Relaxed structures from a DFT study of an adlayer of atomic Si on Ru(10-15)

They can include metastable forms and reference structures, such as a clean host or a free molecule. Learned potentials proposed many of the starting structures, and made any amorphous part.

A slab (Ru80Si16), relaxed in rev-vdW-DF2 with the first 40 atoms held:
96
Lattice="12.5651 0 0 -1.1695 10.7792 0 0 0 25" pbc="T T F"
Ru 6.883 0.747 6
Ru 6.591 3.442 6
Ru 6.299 6.136 6
Ru 6.006 8.831 6
Ru 0.308 0.034 6.134
Ru 0.016 2.728 6.134
Ru -0.276 5.423 6.134
Ru -0.569 8.118 6.134
Ru 4.544 1.856 6.803
Ru 4.252 4.551 6.803
Ru 3.96 7.246 6.803
Ru 3.667 9.941 6.803
Ru 10.535 1.143 6.937
Ru 10.242 3.838 6.937
Ru 9.95 6.533 6.937
Ru 9.657 9.227 6.937
Ru 2.498 0.271 7.607
Ru 2.205 2.966 7.607
Ru 1.913 5.661 7.607
Ru 1.621 8.355 7.607
Ru 8.196 2.252 7.741
Ru 7.903 4.947 7.741
Ru 7.611 7.642 7.741
Ru 7.318 10.337 7.741
Ru 0.159 1.381 8.411
Ru -0.134 4.075 8.411
Ru -0.426 6.77 8.411
Ru -0.718 9.465 8.411
Ru 6.149 0.667 8.544
Ru 5.857 3.362 8.544
Ru 5.564 6.057 8.544
Ru 5.272 8.752 8.544
Ru 10.385 2.49 9.214
Ru 10.092 5.185 9.214
Ru 9.8 7.88 9.214
Ru 9.508 10.574 9.214
Ru 3.81 1.777 9.348
Ru 3.518 4.471 9.348
Ru 3.225 7.166 9.348
Ru 2.933 9.861 9.348
Ru 8.308 0.901 9.956
Ru 8.015 3.596 9.957
Ru 7.723 6.291 9.957
Ru 7.431 8.986 9.957
Ru 1.763 0.19 10.152
Ru 1.47 2.887 10.151
Ru 1.178 5.58 10.151
Ru 0.886 8.276 10.152
Ru 5.977 2.012 10.846
Ru 5.686 4.707 10.846
Ru 5.393 7.402 10.846
Ru 5.101 10.096 10.846
Ru 11.978 1.298 10.978
Ru 11.685 3.994 10.978
Ru 11.393 6.689 10.978
Ru 11.101 9.384 10.978
Ru 3.935 0.426 11.588
Ru 9.599 2.404 11.64
Ru 3.643 3.122 11.589
Ru 9.307 5.099 11.64
Ru 3.351 5.816 11.588
Ru 9.014 7.794 11.64
Ru 3.058 8.512 11.589
Ru 8.722 10.489 11.64
Ru 7.63 0.83 12.542
Ru 1.551 1.531 12.505
Ru 7.338 3.521 12.545
Ru 1.26 4.226 12.51
Ru 7.045 6.219 12.543
Ru 0.966 6.92 12.505
Ru 6.754 8.911 12.544
Ru 0.676 9.615 12.513
Ru 11.714 2.634 13.241
Ru 11.422 5.329 13.241
Ru 11.13 8.024 13.24
Ru 10.838 10.717 13.241
Ru 5.344 1.943 13.451
Ru 5.054 4.639 13.457
Ru 4.758 7.333 13.451
Ru 4.47 10.029 13.459
Si 9.844 1.067 13.744
Si 9.552 3.764 13.742
Si 9.259 6.457 13.744
Si 8.966 9.152 13.743
Si 3.501 0.377 13.971
Si 3.209 3.076 13.972
Si 2.918 5.769 13.971
Si 2.623 8.469 13.971
Si 1.287 0.159 14.774
Si 0.998 2.833 14.776
Si 0.706 5.531 14.776
Si 0.413 8.206 14.774
Si 7.1 0.772 14.892
Si 6.803 3.457 14.893
Si 6.514 6.16 14.892
Si 6.222 8.847 14.893

A slab (Ru80Si20), relaxed in rev-vdW-DF2 with the first 40 atoms held:
100
Lattice="12.5651 0 0 -1.1695 10.7792 0 0 0 25" pbc="T T F"
Ru 6.883 0.747 6
Ru 6.591 3.442 6
Ru 6.299 6.136 6
Ru 6.006 8.831 6
Ru 0.308 0.034 6.134
Ru 0.016 2.728 6.134
Ru -0.276 5.423 6.134
Ru -0.569 8.118 6.134
Ru 4.544 1.856 6.803
Ru 4.252 4.551 6.803
Ru 3.96 7.246 6.803
Ru 3.667 9.941 6.803
Ru 10.535 1.143 6.937
Ru 10.242 3.838 6.937
Ru 9.95 6.533 6.937
Ru 9.657 9.227 6.937
Ru 2.498 0.271 7.607
Ru 2.205 2.966 7.607
Ru 1.913 5.661 7.607
Ru 1.621 8.355 7.607
Ru 8.196 2.252 7.741
Ru 7.903 4.947 7.741
Ru 7.611 7.642 7.741
Ru 7.318 10.337 7.741
Ru 0.159 1.381 8.411
Ru -0.134 4.075 8.411
Ru -0.426 6.77 8.411
Ru -0.718 9.465 8.411
Ru 6.149 0.667 8.544
Ru 5.857 3.362 8.544
Ru 5.564 6.057 8.544
Ru 5.272 8.752 8.544
Ru 10.385 2.49 9.214
Ru 10.092 5.185 9.214
Ru 9.8 7.88 9.214
Ru 9.508 10.574 9.214
Ru 3.81 1.777 9.348
Ru 3.518 4.471 9.348
Ru 3.225 7.166 9.348
Ru 2.933 9.861 9.348
Ru 8.29 0.901 9.993
Ru 8.001 3.595 9.99
Ru 7.705 6.286 9.987
Ru 7.416 8.985 9.995
Ru 1.754 0.189 10.146
Ru 1.463 2.882 10.138
Ru 1.176 5.569 10.118
Ru 0.879 8.287 10.134
Ru 6.013 2.005 10.836
Ru 5.419 7.396 10.834
Ru 5.738 4.708 10.908
Ru 11.377 6.695 10.937
Ru 5.147 10.105 10.901
Ru 11.964 1.298 10.966
Ru 11.679 4.003 10.967
Ru 11.075 9.39 10.992
Ru 3.927 0.407 11.54
Ru 3.623 3.122 11.545
Ru 3.333 5.801 11.538
Ru 3.047 8.525 11.545
Ru 8.72 10.497 11.646
Ru 9.582 2.42 11.653
Ru 9.318 5.1 11.652
Ru 8.999 7.778 11.652
Ru 1.577 1.516 12.445
Ru 1.294 4.249 12.445
Ru 1.01 6.935 12.374
Ru 0.7 9.618 12.439
Ru 7.34 3.52 12.746
Ru 7.044 6.201 12.79
Ru 6.751 8.879 12.776
Ru 7.66 0.833 12.899
Ru 11.829 2.666 13.221
Ru 11.559 5.364 13.198
Ru 5.21 1.907 13.301
Ru 4.605 7.304 13.306
Ru 11.197 8.045 13.316
Ru 10.898 10.736 13.323
Ru 4.884 4.605 13.538
Ru 4.33 9.993 13.581
Si 9.971 1.188 13.677
Si 9.763 3.797 13.733
Si 9.429 6.465 13.716
Si 9.072 9.13 13.662
Si 3.405 0.311 13.937
Si 3.109 3.025 13.943
Si 2.782 5.749 13.933
Si 2.463 8.462 13.929
Si 0.477 7.513 14.787
Si 1.333 0.405 14.941
Si 7.991 4.932 14.903
Si 0.711 5.113 14.913
Si 7.255 10.245 14.878
Si 1.005 2.746 14.954
Si 6.266 3.266 15.021
Si 6.46 0.842 15.142
Si 5.928 6.178 15.056
Si 5.618 8.585 15.094
Si 11.363 9.295 15.44
Si 10.634 0.009 15.733

A slab (Ru80Si20), relaxed in rev-vdW-DF2 with the first 40 atoms held:
100
Lattice="12.5651 0 0 -1.1695 10.7792 0 0 0 25" pbc="T T F"
Ru 6.883 0.747 6
Ru 6.591 3.442 6
Ru 6.299 6.136 6
Ru 6.006 8.831 6
Ru 0.308 0.034 6.134
Ru 0.016 2.728 6.134
Ru -0.276 5.423 6.134
Ru -0.569 8.118 6.134
Ru 4.544 1.856 6.803
Ru 4.252 4.551 6.803
Ru 3.96 7.246 6.803
Ru 3.667 9.941 6.803
Ru 10.535 1.143 6.937
Ru 10.242 3.838 6.937
Ru 9.95 6.533 6.937
Ru 9.657 9.227 6.937
Ru 2.498 0.271 7.607
Ru 2.205 2.966 7.607
Ru 1.913 5.661 7.607
Ru 1.621 8.355 7.607
Ru 8.196 2.252 7.741
Ru 7.903 4.947 7.741
Ru 7.611 7.642 7.741
Ru 7.318 10.337 7.741
Ru 0.159 1.381 8.411
Ru -0.134 4.075 8.411
Ru -0.426 6.77 8.411
Ru -0.718 9.465 8.411
Ru 6.149 0.667 8.544
Ru 5.857 3.362 8.544
Ru 5.564 6.057 8.544
Ru 5.272 8.752 8.544
Ru 10.385 2.49 9.214
Ru 10.092 5.185 9.214
Ru 9.8 7.88 9.214
Ru 9.508 10.574 9.214
Ru 3.81 1.777 9.348
Ru 3.518 4.471 9.348
Ru 3.225 7.166 9.348
Ru 2.933 9.861 9.348
Ru 8.291 0.903 9.991
Ru 8.003 3.588 9.992
Ru 7.706 6.293 9.991
Ru 7.418 8.978 9.991
Ru 1.756 0.185 10.144
Ru 1.463 2.893 10.137
Ru 1.172 5.574 10.144
Ru 0.878 8.283 10.137
Ru 6.004 2.022 10.834
Ru 5.419 7.412 10.834
Ru 11.96 1.303 10.95
Ru 5.738 4.709 10.903
Ru 11.376 6.693 10.95
Ru 5.154 10.099 10.903
Ru 11.678 3.979 10.975
Ru 11.094 9.369 10.975
Ru 3.919 0.421 11.545
Ru 3.629 3.132 11.538
Ru 3.334 5.81 11.545
Ru 3.044 8.522 11.538
Ru 9.311 5.097 11.643
Ru 8.726 10.487 11.644
Ru 9.586 2.397 11.666
Ru 9.002 7.787 11.666
Ru 1.584 1.528 12.417
Ru 0.999 6.918 12.417
Ru 1.294 4.218 12.459
Ru 0.709 9.608 12.461
Ru 7.615 0.833 12.724
Ru 7.031 6.222 12.724
Ru 7.339 3.53 12.829
Ru 6.754 8.92 12.829
Ru 11.54 5.313 13.212
Ru 10.955 10.703 13.213
Ru 5.196 1.945 13.306
Ru 11.792 2.663 13.295
Ru 4.612 7.334 13.306
Ru 11.207 8.052 13.294
Ru 4.912 4.637 13.545
Ru 4.328 10.027 13.546
Si 10.015 1.07 13.697
Si 9.673 3.759 13.703
Si 9.43 6.46 13.697
Si 9.088 9.148 13.703
Si 3.401 0.367 13.943
Si 3.103 3.096 13.934
Si 2.815 5.756 13.944
Si 2.519 8.485 13.933
Si 1.264 0.447 14.867
Si 7.982 5.006 14.932
Si 0.678 5.838 14.867
Si 7.395 10.396 14.93
Si 6.542 0.879 15.019
Si 1.027 2.813 14.959
Si 5.958 6.266 15.019
Si 0.442 8.206 14.959
Si 6.251 3.307 15.088
Si 5.666 8.694 15.088
Si 11.543 4.09 15.505
Si 10.956 9.479 15.505

A slab (Ru80Si20), relaxed in rev-vdW-DF2 with the first 40 atoms held:
100
Lattice="12.5651 0 0 -1.1695 10.7792 0 0 0 25" pbc="T T F"
Ru 6.883 0.747 6
Ru 6.591 3.442 6
Ru 6.299 6.136 6
Ru 6.006 8.831 6
Ru 0.308 0.034 6.134
Ru 0.016 2.728 6.134
Ru -0.276 5.423 6.134
Ru -0.569 8.118 6.134
Ru 4.544 1.856 6.803
Ru 4.252 4.551 6.803
Ru 3.96 7.246 6.803
Ru 3.667 9.941 6.803
Ru 10.535 1.143 6.937
Ru 10.242 3.838 6.937
Ru 9.95 6.533 6.937
Ru 9.657 9.227 6.937
Ru 2.498 0.271 7.607
Ru 2.205 2.966 7.607
Ru 1.913 5.661 7.607
Ru 1.621 8.355 7.607
Ru 8.196 2.252 7.741
Ru 7.903 4.947 7.741
Ru 7.611 7.642 7.741
Ru 7.318 10.337 7.741
Ru 0.159 1.381 8.411
Ru -0.134 4.075 8.411
Ru -0.426 6.77 8.411
Ru -0.718 9.465 8.411
Ru 6.149 0.667 8.544
Ru 5.857 3.362 8.544
Ru 5.564 6.057 8.544
Ru 5.272 8.752 8.544
Ru 10.385 2.49 9.214
Ru 10.092 5.185 9.214
Ru 9.8 7.88 9.214
Ru 9.508 10.574 9.214
Ru 3.81 1.777 9.348
Ru 3.518 4.471 9.348
Ru 3.225 7.166 9.348
Ru 2.933 9.861 9.348
Ru 8.292 0.901 9.992
Ru 8.001 3.594 9.989
Ru 7.713 6.294 9.995
Ru 7.42 8.976 10.004
Ru 1.761 0.189 10.123
Ru 1.47 2.885 10.109
Ru 1.174 5.588 10.125
Ru 0.878 8.276 10.133
Ru 6.01 2.014 10.84
Ru 11.961 1.31 10.948
Ru 11.674 3.974 10.947
Ru 5.722 4.713 10.918
Ru 5.425 7.403 10.867
Ru 5.14 10.102 10.916
Ru 11.377 6.7 10.967
Ru 11.087 9.364 10.961
Ru 3.07 8.526 11.521
Ru 3.93 0.404 11.552
Ru 3.625 3.144 11.55
Ru 3.335 5.803 11.557
Ru 9.571 2.402 11.67
Ru 9.313 5.091 11.652
Ru 9.01 7.791 11.688
Ru 8.724 10.493 11.651
Ru 1.598 1.547 12.394
Ru 1.306 4.223 12.382
Ru 0.71 9.627 12.448
Ru 1.005 6.915 12.455
Ru 7.611 0.832 12.784
Ru 7.32 3.518 12.762
Ru 7.031 6.208 12.766
Ru 6.743 8.91 12.763
Ru 11.544 5.322 13.216
Ru 10.942 10.739 13.211
Ru 5.179 1.933 13.299
Ru 11.788 2.627 13.307
Ru 4.591 7.325 13.363
Ru 11.22 8.024 13.416
Ru 4.773 4.609 13.648
Si 9.981 1.094 13.725
Si 9.708 3.757 13.722
Si 9.416 6.458 13.705
Si 9.112 9.18 13.713
Ru 4.228 10.048 13.682
Si 2.335 8.45 13.805
Si 3.254 0.394 13.936
Si 2.934 3.06 13.961
Si 2.683 5.784 13.983
Si 0.608 4.045 14.743
Si 0.862 1.479 14.758
Si 0.397 6.508 14.841
Si -0.017 9.79 14.812
Si 7.996 4.914 14.908
Si 7.36 10.36 14.913
Si 6.237 3.289 15.041
Si 5.961 6.18 15.042
Si 6.515 0.889 15.067
Si 5.772 8.584 15.099
Si 3.51 8.55 15.79
Si 11.627 8.019 16.056

A slab (Ru80Si20), relaxed in rev-vdW-DF2 with the first 40 atoms held:
100
Lattice="12.5651 0 0 -1.1695 10.7792 0 0 0 25" pbc="T T F"
Ru 6.883 0.747 6
Ru 6.591 3.442 6
Ru 6.299 6.136 6
Ru 6.006 8.831 6
Ru 0.308 0.034 6.134
Ru 0.016 2.728 6.134
Ru -0.276 5.423 6.134
Ru -0.569 8.118 6.134
Ru 4.544 1.856 6.803
Ru 4.252 4.551 6.803
Ru 3.96 7.246 6.803
Ru 3.667 9.941 6.803
Ru 10.535 1.143 6.937
Ru 10.242 3.838 6.937
Ru 9.95 6.533 6.937
Ru 9.657 9.227 6.937
Ru 2.498 0.271 7.607
Ru 2.205 2.966 7.607
Ru 1.913 5.661 7.607
Ru 1.621 8.355 7.607
Ru 8.196 2.252 7.741
Ru 7.903 4.947 7.741
Ru 7.611 7.642 7.741
Ru 7.318 10.337 7.741
Ru 0.159 1.381 8.411
Ru -0.134 4.075 8.411
Ru -0.426 6.77 8.411
Ru -0.718 9.465 8.411
Ru 6.149 0.667 8.544
Ru 5.857 3.362 8.544
Ru 5.564 6.057 8.544
Ru 5.272 8.752 8.544
Ru 10.385 2.49 9.214
Ru 10.092 5.185 9.214
Ru 9.8 7.88 9.214
Ru 9.508 10.574 9.214
Ru 3.81 1.777 9.348
Ru 3.518 4.471 9.348
Ru 3.225 7.166 9.348
Ru 2.933 9.861 9.348
Ru 8.289 0.899 9.989
Ru 8.004 3.605 10.002
Ru 7.712 6.277 10.002
Ru 7.414 8.985 9.987
Ru 1.763 0.192 10.11
Ru 1.466 2.891 10.119
Ru 1.17 5.582 10.117
Ru 0.881 8.268 10.121
Ru 6.016 2.016 10.847
Ru 5.434 7.406 10.838
Ru 11.968 1.299 10.944
Ru 5.729 4.711 10.902
Ru 11.092 9.382 10.944
Ru 5.13 10.099 10.908
Ru 11.67 4.002 10.983
Ru 11.377 6.673 10.978
Ru 3.624 3.142 11.548
Ru 3.344 5.797 11.541
Ru 3.918 0.407 11.55
Ru 3.031 8.525 11.553
Ru 8.722 10.489 11.648
Ru 9.583 2.389 11.658
Ru 9.34 5.1 11.685
Ru 8.992 7.802 11.655
Ru 1.603 1.531 12.391
Ru 1.303 4.24 12.413
Ru 1.005 6.919 12.412
Ru 0.726 9.626 12.39
Ru 6.735 8.919 12.749
Ru 7.603 0.818 12.758
Ru 7.337 3.499 12.838
Ru 7.046 6.239 12.847
Ru 10.932 10.727 13.207
Ru 5.17 1.924 13.31
Ru 11.828 2.604 13.266
Ru 4.608 7.321 13.29
Ru 11.221 8.063 13.258
Ru 11.544 5.337 13.434
Ru 4.878 4.626 13.556
Si 9.989 1.085 13.73
Si 9.699 3.67 13.698
Si 9.382 6.573 13.7
Si 9.11 9.165 13.728
Ru 4.138 9.995 13.672
Si 2.725 5.756 13.929
Si 3.21 0.379 13.964
Si 3.002 3.077 13.962
Si 2.386 8.382 13.99
Si -0.05 9.611 14.744
Si 0.877 1.34 14.764
Si 0.756 3.82 14.772
Si 0.354 7.174 14.773
Si 7.779 4.936 14.872
Si 7.378 10.343 14.913
Si 6.488 0.803 15.039
Si 5.634 8.693 15.029
Si 6.171 3.214 15.104
Si 5.832 6.271 15.114
Si 10.083 5.175 15.563
Si -0.171 5.414 16.267

A slab (Ru80Si24), relaxed in rev-vdW-DF2 with the first 40 atoms held:
104
Lattice="12.5651 0 0 -1.1695 10.7792 0 0 0 25" pbc="T T F"
Ru 6.883 0.747 6
Ru 6.591 3.442 6
Ru 6.299 6.136 6
Ru 6.006 8.831 6
Ru 0.308 0.034 6.134
Ru 0.016 2.728 6.134
Ru -0.276 5.423 6.134
Ru -0.569 8.118 6.134
Ru 4.544 1.856 6.803
Ru 4.252 4.551 6.803
Ru 3.96 7.246 6.803
Ru 3.667 9.941 6.803
Ru 10.535 1.143 6.937
Ru 10.242 3.838 6.937
Ru 9.95 6.533 6.937
Ru 9.657 9.227 6.937
Ru 2.498 0.271 7.607
Ru 2.205 2.966 7.607
Ru 1.913 5.661 7.607
Ru 1.621 8.355 7.607
Ru 8.196 2.252 7.741
Ru 7.903 4.947 7.741
Ru 7.611 7.642 7.741
Ru 7.318 10.337 7.741
Ru 0.159 1.381 8.411
Ru -0.134 4.075 8.411
Ru -0.426 6.77 8.411
Ru -0.718 9.465 8.411
Ru 6.149 0.667 8.544
Ru 5.857 3.362 8.544
Ru 5.564 6.057 8.544
Ru 5.272 8.752 8.544
Ru 10.385 2.49 9.214
Ru 10.092 5.185 9.214
Ru 9.8 7.88 9.214
Ru 9.508 10.574 9.214
Ru 3.81 1.777 9.348
Ru 3.518 4.471 9.348
Ru 3.225 7.166 9.348
Ru 2.933 9.861 9.348
Ru 8.289 0.896 9.972
Ru 7.997 3.595 9.959
Ru 7.692 6.292 9.99
Ru 7.405 8.979 9.991
Ru 0.885 8.266 10.14
Ru 1.748 0.194 10.151
Ru 1.458 2.887 10.162
Ru 1.175 5.579 10.16
Ru 6.01 2.003 10.829
Ru 11.675 3.973 10.948
Ru 5.71 4.73 10.865
Ru 5.446 7.401 10.86
Ru 5.137 10.089 10.896
Ru 11.939 1.297 10.971
Ru 11.378 6.724 10.957
Ru 11.068 9.37 10.983
Ru 3.625 3.128 11.541
Ru 3.354 5.815 11.546
Ru 3.071 8.516 11.547
Ru 3.904 0.412 11.551
Ru 9.604 2.409 11.637
Ru 9.312 5.086 11.626
Ru 8.997 7.774 11.64
Ru 8.723 10.507 11.626
Ru 1.562 1.542 12.441
Ru 0.692 9.629 12.414
Ru 1.308 4.195 12.502
Ru 1.006 6.948 12.473
Ru 7.279 3.488 12.598
Ru 7.596 0.847 12.718
Ru 7.156 6.129 13.122
Ru 6.81 8.955 13.068
Ru 11.599 5.34 13.176
Ru 5.218 1.931 13.306
Ru 4.688 7.307 13.401
Ru 11.26 8.021 13.443
Ru 10.925 10.755 13.405
Ru 4.902 4.584 13.504
Si 9.155 9.171 13.54
Ru 4.3 10.034 13.535
Si 9.981 1.17 13.612
Si 9.608 3.738 13.611
Si 9.506 6.431 13.595
Ru 11.775 2.713 13.756
Si 3.367 0.416 13.929
Si 3.085 2.998 13.92
Si 2.845 5.761 13.908
Si 2.548 8.412 13.92
Si 6.384 3.311 14.928
Si 0.767 5.706 14.948
Si 0.263 10.385 14.872
Si 7.344 10.611 14.909
Si 7.594 7.622 15.009
Si 6.446 0.851 15.098
Si 1.122 3.278 15.138
Si 0.529 8.047 15.072
Si 8.188 4.784 15.18
Si 5.708 6.025 15.271
Si 5.411 8.758 15.278
Si 11.274 4.487 15.411
Si 12.386 1.218 15.604
Si 9.988 7.791 15.721
Si 9.609 10.234 15.771
Si 9.69 5.624 16.945

A slab (Ru80Si24), relaxed in rev-vdW-DF2 with the first 40 atoms held:
104
Lattice="12.5651 0 0 -1.1695 10.7792 0 0 0 25" pbc="T T F"
Ru 6.883 0.747 6
Ru 6.591 3.442 6
Ru 6.299 6.136 6
Ru 6.006 8.831 6
Ru 0.308 0.034 6.134
Ru 0.016 2.728 6.134
Ru -0.276 5.423 6.134
Ru -0.569 8.118 6.134
Ru 4.544 1.856 6.803
Ru 4.252 4.551 6.803
Ru 3.96 7.246 6.803
Ru 3.667 9.941 6.803
Ru 10.535 1.143 6.937
Ru 10.242 3.838 6.937
Ru 9.95 6.533 6.937
Ru 9.657 9.227 6.937
Ru 2.498 0.271 7.607
Ru 2.205 2.966 7.607
Ru 1.913 5.661 7.607
Ru 1.621 8.355 7.607
Ru 8.196 2.252 7.741
Ru 7.903 4.947 7.741
Ru 7.611 7.642 7.741
Ru 7.318 10.337 7.741
Ru 0.159 1.381 8.411
Ru -0.134 4.075 8.411
Ru -0.426 6.77 8.411
Ru -0.718 9.465 8.411
Ru 6.149 0.667 8.544
Ru 5.857 3.362 8.544
Ru 5.564 6.057 8.544
Ru 5.272 8.752 8.544
Ru 10.385 2.49 9.214
Ru 10.092 5.185 9.214
Ru 9.8 7.88 9.214
Ru 9.508 10.574 9.214
Ru 3.81 1.777 9.348
Ru 3.518 4.471 9.348
Ru 3.225 7.166 9.348
Ru 2.933 9.861 9.348
Ru 8.315 0.906 9.996
Ru 8.015 3.6 10.005
Ru 7.731 6.282 9.986
Ru 7.429 8.993 9.999
Ru 1.77 0.186 10.134
Ru 1.464 2.886 10.136
Ru 1.174 5.585 10.147
Ru 0.89 8.277 10.141
Ru 5.979 2.011 10.844
Ru 5.689 4.691 10.816
Ru 5.413 7.407 10.813
Ru 5.105 10.093 10.846
Ru 11.966 1.301 10.976
Ru 11.673 4.002 10.986
Ru 11.381 6.687 10.971
Ru 11.101 9.396 10.968
Ru 3.967 0.416 11.566
Ru 3.631 3.11 11.554
Ru 3.351 5.821 11.564
Ru 3.096 8.512 11.552
Ru 9.607 2.426 11.683
Ru 9.33 5.102 11.693
Ru 9.023 7.796 11.654
Ru 8.75 10.492 11.674
Ru 1.6 1.525 12.434
Ru 1.306 4.231 12.45
Ru 1.018 6.925 12.478
Ru 0.742 9.632 12.47
Ru 7.578 0.815 12.647
Ru 7.282 3.538 12.645
Ru 6.998 6.187 12.587
Ru 6.727 8.896 12.676
Ru 11.837 2.624 13.335
Ru 11.178 8.067 13.278
Ru 10.961 10.731 13.337
Ru 4.864 4.601 13.403
Ru 11.517 5.352 13.39
Ru 4.679 7.3 13.392
Ru 5.145 1.939 13.484
Ru 4.353 9.971 13.635
Si 9.819 1.072 13.657
Si 9.336 6.495 13.73
Si 8.931 9.127 13.721
Si 9.68 3.806 13.768
Si 3.287 0.367 13.927
Si 2.997 3.03 13.941
Si 2.644 5.739 13.947
Si 2.435 8.383 13.864
Si 7.274 2.114 14.669
Si 6.795 4.945 14.73
Si 7.079 7.446 14.7
Si 0.727 3.941 14.826
Si 0.206 7.028 14.808
Si 6.458 10.281 14.816
Si 0.934 1.441 14.859
Si 0.003 9.535 14.867
Si 5.451 0.76 15.588
Si 11.153 1.265 15.568
Si 4.401 5.862 15.557
Si 4.936 8.334 15.622
Si 10.269 9.519 15.637
Si 8.538 3.714 15.872
Si 11.791 5.277 16.031
Si 2.824 9.661 15.957

A slab (Ru80Si24), relaxed in rev-vdW-DF2 with the first 40 atoms held:
104
Lattice="12.5651 0 0 -1.1695 10.7792 0 0 0 25" pbc="T T F"
Ru 6.883 0.747 6
Ru 6.591 3.442 6
Ru 6.299 6.136 6
Ru 6.006 8.831 6
Ru 0.308 0.034 6.134
Ru 0.016 2.728 6.134
Ru -0.276 5.423 6.134
Ru -0.569 8.118 6.134
Ru 4.544 1.856 6.803
Ru 4.252 4.551 6.803
Ru 3.96 7.246 6.803
Ru 3.667 9.941 6.803
Ru 10.535 1.143 6.937
Ru 10.242 3.838 6.937
Ru 9.95 6.533 6.937
Ru 9.657 9.227 6.937
Ru 2.498 0.271 7.607
Ru 2.205 2.966 7.607
Ru 1.913 5.661 7.607
Ru 1.621 8.355 7.607
Ru 8.196 2.252 7.741
Ru 7.903 4.947 7.741
Ru 7.611 7.642 7.741
Ru 7.318 10.337 7.741
Ru 0.159 1.381 8.411
Ru -0.134 4.075 8.411
Ru -0.426 6.77 8.411
Ru -0.718 9.465 8.411
Ru 6.149 0.667 8.544
Ru 5.857 3.362 8.544
Ru 5.564 6.057 8.544
Ru 5.272 8.752 8.544
Ru 10.385 2.49 9.214
Ru 10.092 5.185 9.214
Ru 9.8 7.88 9.214
Ru 9.508 10.574 9.214
Ru 3.81 1.777 9.348
Ru 3.518 4.471 9.348
Ru 3.225 7.166 9.348
Ru 2.933 9.861 9.348
Ru 8.28 0.888 9.956
Ru 7.981 3.607 9.957
Ru 7.694 6.293 9.986
Ru 7.398 8.967 9.98
Ru 1.443 2.897 10.14
Ru 1.17 5.578 10.148
Ru 0.874 8.291 10.144
Ru 1.745 0.189 10.152
Ru 5.99 2.015 10.829
Ru 5.721 4.726 10.881
Ru 5.448 7.41 10.869
Ru 5.153 10.088 10.892
Ru 11.949 1.294 10.952
Ru 11.648 3.99 10.965
Ru 11.358 6.685 10.962
Ru 11.068 9.369 10.992
Ru 3.907 0.411 11.548
Ru 3.079 8.513 11.533
Ru 9.563 2.42 11.576
Ru 3.603 3.13 11.555
Ru 9.314 5.082 11.633
Ru 3.349 5.816 11.554
Ru 8.718 10.473 11.612
Ru 9.01 7.791 11.652
Ru 1.597 1.535 12.413
Ru 1.287 4.215 12.438
Ru 1.006 6.93 12.412
Ru 0.715 9.587 12.476
Ru 7.61 0.86 12.694
Ru 7.302 3.494 12.671
Ru 7.137 6.157 13.117
Ru 6.845 8.982 13.129
Ru 5.171 1.947 13.312
Si 10.109 1.194 13.43
Ru 11.54 5.301 13.39
Ru 4.663 7.315 13.434
Ru 10.981 10.726 13.433
Ru 4.895 4.597 13.483
Ru 4.351 10.059 13.502
Si 9.851 3.63 13.56
Si 9.492 6.498 13.576
Si 9.211 9.149 13.573
Ru 11.347 8.028 13.761
Si 3.382 0.345 13.915
Ru 12.085 2.621 13.91
Si 2.745 5.757 13.907
Si 2.58 8.45 13.88
Si 2.948 3.145 13.977
Si 1.287 0.869 14.801
Si 8.065 4.559 14.828
Si 0.616 6.428 14.83
Si 7.502 10.758 14.913
Si 6.538 0.869 15.004
Si 7.543 7.649 15.05
Si 6.161 3.282 15.079
Si 0.677 8.826 15.133
Si 5.709 6.027 15.276
Si 5.405 8.798 15.281
Si -0.306 4.346 15.56
Si 10.975 1.016 15.672
Si 10.142 5.35 15.793
Si 11.157 9.71 15.763
Si 1.55 2.882 15.948
Si 9.806 7.71 15.909
